Relaxed structures: Fm-3m KBr(100) on I4/mmm Ca4Sb2O(001)

1 cell of KBr(100) on 1 of Ca4Sb2O(001), with [01-1] along [010]; the film is strained by +1.1% and +1.1% in the plane and +0.0% along its normal. The learned potential PET-MAD placed the film on the substrate, for up to three pairs of terminations. DFT then relaxed up to 6 Å on each side of the interface, with the rest of the substrate held and the rest of the film rigid, and the same atoms of each slab alone.

The interface (6 Br, 12 Ca, 6 K, 3 O and 6 Sb atoms), relaxed in r2SCAN+rVV10:
33
Lattice="4.679 0 0 0 4.679 0 0 0 56" pbc="T T F"
Ca 0 0 7.593
Sb 2.336 2.341 7.829
Ca 0.001 2.338 10.12
O 0 4.677 10.062
Ca 2.338 4.676 10.119
Sb 2.339 2.339 12.386
Ca 0 0 12.809
Ca 2.339 2.339 15.563
Sb 0 0 15.985
Ca 2.339 0 18.249
Ca 0 2.339 18.249
O 2.339 2.339 18.249
Sb 0 0 20.513
Ca 2.339 2.339 20.935
Ca 0 0 23.689
Sb 2.339 2.339 24.111
Ca 0.001 2.338 26.378
O 0.001 4.677 26.424
Ca 2.34 4.677 26.378
Sb 2.341 2.337 28.64
Ca 0.002 4.676 28.99
Br 0.003 4.669 32.028
K 2.343 2.329 32.056
Br 2.344 2.31 35.335
K 0.005 4.65 35.301
K 2.356 2.291 38.581
Br 0.016 4.63 38.581
Br 2.356 2.291 41.855
K 0.016 4.63 41.855
K 2.367 2.299 45.135
Br 0.011 4.629 45.124
Br 2.356 2.289 48.403
K 0.017 4.63 48.386

The strained slab of Fm-3m KBr(100) alone (6 Br and 6 K atoms), relaxed in r2SCAN+rVV10:
12
Lattice="4.679 0 0 0 4.679 0 0 0 30.24" pbc="T T F"
Br 0.025 4.629 6.938
K 2.364 2.29 6.961
Br 2.366 2.276 10.215
K 0.029 4.612 10.201
K 2.365 2.274 13.48
Br 0.025 4.614 13.48
Br 2.365 2.274 16.754
K 0.025 4.614 16.754
K 2.377 2.282 20.034
Br 0.02 4.612 20.022
Br 2.365 2.272 23.302
K 0.026 4.613 23.285
